Relaxed structures: amorphous Ta54La46 oxide

A learned potential made each cell by melting and quenching, and DFT then relaxed it at 0 K.

A cell of the glass, with its volume free (La15O65Ta17), relaxed in r2SCAN+rVV10:
97
Lattice="10.9934 0 0 0 10.9934 0 0 0 10.9934" pbc="T T T"
O 8.84 6.49 0.228
Ta 1.917 1.159 0.332
Ta 6.848 6.101 0.312
O 0.287 0.133 0.667
La 8.295 2.483 0.811
O 5.204 5.024 0.81
La 3.209 6.349 0.903
O 2.901 10.518 1.017
O 6.21 7.678 1.063
O 2.036 2.321 1.691
O 10.098 8.796 1.736
O 8.628 0.266 1.761
Ta 9.678 5.467 1.802
O 7.569 5.079 1.872
O 0.545 6 1.902
O 6.232 2.696 2.091
Ta 10.336 10.597 2.307
O 5.173 10.26 2.368
O 9.946 3.79 2.518
O 3.038 7.98 2.606
La 7.412 9.087 2.672
Ta 5.769 4.428 2.825
Ta 3.212 9.927 2.816
O 4.937 6.204 2.94
O 9.22 6.64 3.229
O 1.211 9.966 3.161
La 1.339 3.933 3.256
O 4.2 3.67 3.561
O 3.222 0.613 3.713
O 10.453 1.012 3.753
La 5.419 1.384 3.845
La 0.416 7.616 3.907
O 9.351 9.847 3.961
Ta 4.151 7.198 4.337
O 6.778 4.512 4.443
O 2.602 6.093 4.436
O 6.237 8.028 4.386
O 8.002 2.245 4.593
O 3.799 9.087 4.654
O 7.158 10.823 4.727
O 0.096 5.043 4.983
Ta 8.983 0.599 5.055
La 1.448 0.38 5.296
O 1.663 2.969 5.336
La 7.861 6.483 5.331
O 5.504 2.675 5.817
O 9.891 7.595 5.799
O 1.081 8.974 5.812
O 4.815 6.336 5.94
O 10.502 1.919 6.1
Ta 7.285 3.232 6.169
La 3.578 4.147 6.213
La 5.632 9.717 6.199
O 3.81 0.329 6.314
Ta 0.055 3.77 6.361
O 9 4.278 6.38
O 10.008 10.477 6.397
O 8.12 1.502 6.873
Ta 10.669 8.735 7.037
O 6.832 5.271 7.146
O 6.838 7.964 7.208
O 4.158 8.086 7.531
O 1.448 4.401 7.62
O 1.596 0.334 7.738
O 7.572 10.325 7.752
Ta 5.426 6.559 7.941
O 3.579 2.556 8.004
Ta 3.421 0.73 8.103
O 6.678 2.883 8.147
O 10.366 3.441 8.313
O 4.458 5.023 8.273
O 9.312 7.384 8.295
O 1.117 8.135 8.262
O 5.341 0.162 8.431
La 10.453 1.018 8.394
Ta 7.099 1.101 8.664
Ta 7.933 8.729 8.719
La 8.738 5.077 8.82
O 9.851 9.605 8.837
Ta 2.866 8.216 9.014
O 3.269 9.977 9.319
O 6.862 6.861 9.401
O 0.21 5.957 9.599
O 8.647 1.331 9.728
Ta 0.774 4.203 9.656
O 4.284 7.09 9.777
O 1.014 2.127 9.946
La 4.828 3.395 9.972
O 3.559 1.308 10.272
O 7.158 4.335 10.334
O 7.324 9.435 10.312
O 6.282 1.441 10.462
La 10.729 8.051 10.521
O 2.441 4.45 10.575
O 2.046 7.978 10.752
O 10.182 4.044 10.918
La 5.138 10.43 10.923

A cell of the glass, with its volume free (La15O65Ta17), relaxed in r2SCAN+rVV10:
97
Lattice="11.2825 0 0 0 11.2825 0 0 0 11.2825" pbc="T T T"
Ta 2.824 6.018 0.048
O 9.279 1.469 0.143
O 0.534 3.162 0.198
O 6.19 9.219 0.19
O 11.213 9.249 0.415
Ta 10.203 11.117 0.359
Ta 1.537 1.38 0.633
O 4.448 5.364 0.749
O 8.595 10.117 0.744
Ta 8.262 3.105 0.832
La 3.879 9.404 0.951
O 7.493 4.801 1.428
O 2.844 0.304 1.484
O 1.947 7.464 1.462
O 4.303 2.539 1.74
O 2.08 4.933 1.678
O 11.215 0.377 1.85
Ta 0.066 7.983 1.827
O 9.842 3.733 1.89
O 11.026 6.067 2.021
Ta 0.44 4.114 2.128
O 7.419 2.22 2.221
O 1.321 2.329 2.492
La 7.148 9.294 2.481
O 5.342 11.108 2.618
La 5.55 4.326 2.677
O 9.505 8.113 2.669
Ta 4.113 1.116 2.973
La 8.843 5.766 3.082
O 4.654 8.586 3.096
O 0.75 8.56 3.437
O 6.821 7.083 3.478
O 4.238 5.759 3.914
O 8.281 10.564 3.92
O 2.634 0.511 4.032
O 0.443 4.42 3.973
La 1.945 6.404 3.983
Ta 0.635 1.206 4.153
O 10.215 2.031 4.348
O 4.991 2.143 4.449
O 7.251 4.162 4.391
Ta 5.129 7.403 4.463
La 7.914 1.411 4.554
O 0.26 10.792 4.759
La 9.88 9.171 4.925
O 3.398 7.605 5.428
O 9.193 5.637 5.508
La 2.43 9.866 5.672
O 1.13 1.942 5.791
O 5.867 8.742 5.831
O 6.083 6.215 5.933
O 0.596 8.043 5.924
Ta 7.56 4.783 6.142
La 10.868 3.669 6.202
O 1.401 5.408 6.27
Ta 4.918 2.158 6.491
O 3.799 0.591 6.593
O 6.6 1.17 6.622
O 9.281 10.846 6.554
O 8.573 3.255 6.661
O 3.376 3.264 6.87
O 6 3.812 7.037
O 8.626 8.117 7.033
Ta 0.661 6.807 7.311
Ta 6.545 7.692 7.277
La 3.796 5.504 7.41
O 3.114 9.522 7.722
O 0.818 10.894 7.733
O 7.705 5.995 7.925
Ta 10.269 11.148 8.048
La 2.16 1.661 8.167
O 10.525 5.642 8.247
O 10.049 1.652 8.265
O 2.139 7.063 8.296
O 5.131 7.167 8.282
O 10.871 8.168 8.421
La 4.937 10.672 8.45
O 0.73 3.482 8.493
Ta 9.219 7.145 8.548
O 4.891 1.882 8.604
La 7.632 2.17 8.64
O 6.825 9.119 8.598
La 1.745 9.191 9.486
O 9.549 10.433 9.684
O 7.01 0.1 9.777
O 3.23 4.908 9.76
Ta 11.224 4.284 9.987
O 8.582 7.863 10.122
O 3.479 10.497 10.23
O 9.422 4.074 10.335
Ta 7.599 9.7 10.32
O 0.565 0.358 10.586
O 2.655 1.996 10.561
La 4.626 3.22 10.649
O 6.935 2.987 10.705
O 0.811 5.806 10.657
O 3.318 7.701 10.686

A cell of the glass, with its volume free (La15O65Ta17), relaxed in r2SCAN+rVV10:
97
Lattice="11.4121 0 0 0 11.4121 0 0 0 11.4121" pbc="T T T"
O 4.669 4.349 0.019
O 9.617 6.068 0.177
O 10.853 0.374 0.406
O 0.855 6.558 0.442
O 1.549 9.479 0.475
O 6.673 9.536 0.612
La 1.085 2.041 0.668
Ta 4.971 2.475 0.925
O 6.758 2.871 1.21
Ta 3.018 8.553 1.416
La 8.488 4.274 1.457
O 3.182 2.922 1.565
O 4.332 7.142 1.575
O 0.677 4.2 1.665
La 10.772 7.875 1.689
La 2.839 5.196 1.758
O 4.883 0.987 2.154
O 4.122 9.798 2.194
O 2.012 0.518 2.433
O 6.788 6.151 2.374
O 1.866 7.686 2.604
La 6.288 8.544 2.751
O 9.974 3.011 2.875
O 8.638 8.782 3.086
O 10.73 6.013 3.215
Ta 3.624 0.061 3.307
Ta 11.405 4.183 3.474
O 4.647 4.623 3.638
O 7.711 4.206 3.831
O 1.752 5.083 3.904
Ta 6.289 5.416 4.044
O 11.142 9.175 3.985
O 0.993 2.639 4.179
La 0.622 0.281 4.443
O 2.436 10.21 4.387
O 5.149 10.423 4.509
O 6.725 1.372 4.681
O 6.185 7.21 4.734
Ta 9.385 9.276 4.733
O 3.505 1.211 4.784
La 8.748 2.46 4.832
La 1.088 7.175 4.764
O 9.531 11.329 4.907
La 3.05 3.502 5.11
O 10.432 4.203 5.327
O 7.512 9.69 5.569
Ta 6.41 11.278 5.636
O 9.38 7.729 5.784
O 3.018 5.778 6.142
O 6.486 5.008 6.206
O 10.754 1.607 6.359
La 3.27 10.24 6.553
O 1.877 8.265 6.659
O 0.211 5.969 6.802
O 10.277 9.877 6.824
O 1.388 0.223 6.855
La 7.029 7.631 6.929
O 5.258 0.072 7.121
Ta 9.72 0.206 7.051
O 7.861 0.502 7.144
O 8.619 3.365 7.158
Ta 10.359 4.619 7.17
O 2.401 2.784 7.339
O 4.566 8.038 7.278
Ta 3.11 6.932 7.554
O 8.872 5.805 7.695
Ta 7.115 4.324 7.875
La 10.926 7.895 7.914
Ta 0.952 1.734 7.951
O 11.302 3.373 8.201
O 5.873 3.016 8.342
O 10.534 0.581 8.775
O 6.667 6.098 8.752
O 3.776 5.733 8.923
O 1.749 7.527 9.032
O 3.001 10.295 9.009
La 6.26 0.484 9.148
O 8.807 8.018 9.051
O 6.454 9.453 9.175
O 10.656 5.744 9.346
La 3.552 3.413 9.367
O 0.165 9.675 9.576
O 1.658 1.571 9.662
O 8.034 4.369 9.837
Ta 8.667 6.144 9.816
Ta 2.039 9.132 9.994
O 8.369 11.03 10.035
Ta 10.259 10.815 10.438
Ta 7.681 9.11 10.56
O 4.779 1.627 10.673
O 1.707 4.187 10.65
La 5.18 6.505 10.697
O 3.552 8.289 10.909
Ta 0.055 5.023 10.998
O 7.424 7.182 11.01
O 10.457 3.49 11.37
O 9.584 9.255 11.385
